Relaxed structures: bilayer Ta2Se3

The layers stand free in vacuum.

One layer alone (6 Se and 4 Ta atoms), relaxed in r2SCAN+rVV10:
10
Lattice="3.33 0 0 -1.6651 9.9154 0 0 0 25.92" pbc="T T F"
Se 1.665 7.301 13.993
Se 1.665 0.546 14.756
Se 0 3.77 15.039
Ta 0 6.304 15.659
Ta 1.665 8.818 16.11
Ta 0 1.706 16.55
Ta 1.665 4.221 17.002
Se 1.665 6.755 17.622
Se 1.665 0.064 17.905
Se 0 3.223 18.668
